Relaxed surfaces of Hf2In4Ga (P4/mbm)

Miller indices refer to the conventional cell with roughly a = 10.3 Å, c = 3.0 Å. A slab's termination, or an adsorbate's site, needn't be the most stable one. Unless it was free, the lattice is the bulk crystal's, which may come from another functional.

A (110) slab (4 Ga, 8 Hf and 16 In atoms), relaxed in r2SCAN:
28
Lattice="3.035 0 0 0 14.3171 0 0 0 27.2708" pbc="T T F"
In 1.517 9.263 7.467
In 1.517 12.212 7.467
Hf 0 3.579 7.843
In 1.517 1.01 8.278
In 1.517 6.149 8.278
Hf 0 8.291 10.003
Ga 1.517 10.738 10.028
Hf 0 13.184 10.003
Ga 1.517 3.579 10.147
In 1.517 1.032 11.618
In 1.517 6.127 11.618
Hf 0 3.579 12.544
In 1.517 9.133 12.582
In 1.517 12.343 12.582
In 1.517 1.974 14.689
In 1.517 5.184 14.689
Hf 0 10.738 14.727
In 1.517 8.19 15.653
In 1.517 13.286 15.653
Ga 1.517 10.738 17.124
Ga 1.517 3.579 17.243
Hf 0 1.133 17.268
Hf 0 6.026 17.268
In 1.517 8.169 18.993
In 1.517 13.307 18.993
Hf 0 10.738 19.427
In 1.517 2.105 19.804
In 1.517 5.054 19.804

A (210) slab (12 Ga, 24 Hf and 48 In atoms), relaxed in r2SCAN:
84
Lattice="3.035 0 0 0 45.2748 0 0 0 28.5824" pbc="T T F"
Ga 1.517 40.372 7.428
In 1.517 4.69 7.6
In 1.517 27.235 7.588
In 1.517 12.095 8.222
In 1.517 34.571 8.185
In 1.517 15.013 8.272
In 1.517 37.439 8.387
Hf 0 22.576 9.213
Hf 0 0.008 9.272
In 1.517 19.876 9.266
Ga 1.517 2.345 9.432
Ga 1.517 24.914 9.445
In 1.517 7.224 9.516
In 1.517 29.795 9.511
In 1.517 42.632 9.488
Hf 0 9.884 9.743
Hf 0 39.843 9.668
Hf 0 17.228 9.766
Hf 0 32.452 9.767
Hf 0 4.549 10.427
Hf 0 27.139 10.416
In 1.517 34.645 11.322
In 1.517 12.014 11.35
In 1.517 15.114 11.402
In 1.517 37.764 11.433
In 1.517 22.485 11.759
In 1.517 45.143 11.803
Ga 1.517 9.07 12.013
Ga 1.517 31.672 12.025
In 1.517 18.195 12.269
In 1.517 40.849 12.252
In 1.517 2.952 12.6
In 1.517 6.155 12.611
In 1.517 25.55 12.596
In 1.517 28.743 12.603
Hf 0 13.535 13.593
Hf 0 36.164 13.608
Hf 0 0.84 14.291
Hf 0 8.257 14.308
In 1.517 10.96 14.32
Ga 1.517 15.846 14.291
In 1.517 20.732 14.263
Hf 0 23.436 14.274
Hf 0 30.852 14.291
In 1.517 33.577 14.305
Ga 1.517 38.484 14.291
In 1.517 43.39 14.278
Hf 0 18.157 14.99
Hf 0 40.804 14.974
In 1.517 2.949 15.979
In 1.517 6.143 15.986
In 1.517 25.537 15.972
In 1.517 28.74 15.982
In 1.517 13.497 16.313
In 1.517 36.118 16.33
Ga 1.517 0.021 16.558
Ga 1.517 22.623 16.57
In 1.517 9.207 16.824
In 1.517 31.824 16.779
In 1.517 39.203 17.149
In 1.517 16.579 17.18
In 1.517 19.678 17.232
In 1.517 42.322 17.26
Hf 0 4.553 18.166
Hf 0 27.144 18.156
Hf 0 14.464 18.817
Hf 0 21.808 18.84
Hf 0 44.515 18.815
Hf 0 37.124 18.914
In 1.517 1.897 19.072
Ga 1.517 6.778 19.137
In 1.517 24.468 19.067
In 1.517 34.335 19.095
Ga 1.517 29.347 19.15
In 1.517 11.816 19.317
Hf 0 31.684 19.31
Hf 0 9.116 19.369
In 1.517 39.528 20.195
In 1.517 16.679 20.31
In 1.517 19.598 20.36
In 1.517 42.396 20.397
In 1.517 4.458 20.995
In 1.517 27.003 20.982
Ga 1.517 36.595 21.154

A (100) slab (4 Ga, 8 Hf and 16 In atoms), relaxed in r2SCAN with the first 14 atoms held:
28
Lattice="3.035 0 0 0 10.1237 0 0 0 34.2152" pbc="T T F"
Hf 0 3.347 12.562
In 1.517 0.682 12.977
In 1.517 5.744 13.78
Hf 0 8.409 14.194
In 1.517 2.932 15.227
Ga 1.517 0 15.909
In 1.517 7.191 16.591
Hf 0 1.715 17.624
In 1.517 4.379 18.039
In 1.517 9.441 18.841
Hf 0 6.777 19.256
In 1.517 2.129 20.288
Ga 1.517 5.062 20.971
In 1.517 7.994 21.653
Hf 0 1.747 7.66
In 1.517 4.444 7.686
In 1.517 9.256 8.237
Hf 0 6.715 9.139
In 1.517 2.078 10.192
Ga 1.517 4.996 10.795
In 1.517 8.022 11.47
Hf 0 3.377 22.702
In 1.517 0.678 23.035
In 1.517 5.743 23.923
Hf 0 8.414 24.345
In 1.517 2.772 25.38
Ga 1.517 0.069 25.904
In 1.517 7.146 26.778

A (310) slab (8 Ga, 16 Hf and 32 In atoms), relaxed in r2SCAN:
56
Lattice="3.035 0 0 0 32.0141 0 0 0 27.7537" pbc="T T F"
In 1.517 26.712 7.239
In 1.517 19.234 7.817
Hf 0 16.598 8.23
Hf 0 21.887 8.257
Ga 1.517 24.16 8.723
In 1.517 1.896 8.869
In 1.517 10.82 8.859
In 1.517 14.098 9.099
Ga 1.517 8.081 9.158
In 1.517 4.774 9.444
In 1.517 28.924 9.493
Hf 0 26.151 10.056
Hf 0 31.524 10.076
In 1.517 17.102 10.738
In 1.517 21.337 10.746
Hf 0 6.847 11.168
Hf 0 12.266 11.153
In 1.517 9.567 11.74
In 1.517 1.417 11.951
In 1.517 24.256 11.979
Ga 1.517 14.464 12.183
Ga 1.517 30.407 12.212
In 1.517 27.45 12.426
In 1.517 4.506 12.534
In 1.517 19.261 13.012
Hf 0 16.6 13.371
Hf 0 21.925 13.365
In 1.517 11.892 13.844
In 1.517 7.317 13.91
Hf 0 2.608 14.382
Hf 0 29.298 14.389
In 1.517 31.962 14.741
In 1.517 14.703 15.219
In 1.517 23.773 15.328
Ga 1.517 20.816 15.541
Ga 1.517 4.744 15.571
In 1.517 17.791 15.803
In 1.517 26.967 15.775
In 1.517 9.641 16.014
Hf 0 6.943 16.6
Hf 0 12.362 16.585
In 1.517 2.106 17.016
In 1.517 29.885 17.008
Hf 0 19.699 17.677
Hf 0 25.072 17.698
In 1.517 14.435 18.309
In 1.517 22.298 18.26
Ga 1.517 11.128 18.596
In 1.517 5.11 18.654
In 1.517 8.388 18.895
In 1.517 17.312 18.884
Ga 1.517 27.063 19.031
Hf 0 2.61 19.524
Hf 0 29.335 19.497
In 1.517 31.988 19.936
In 1.517 24.511 20.515
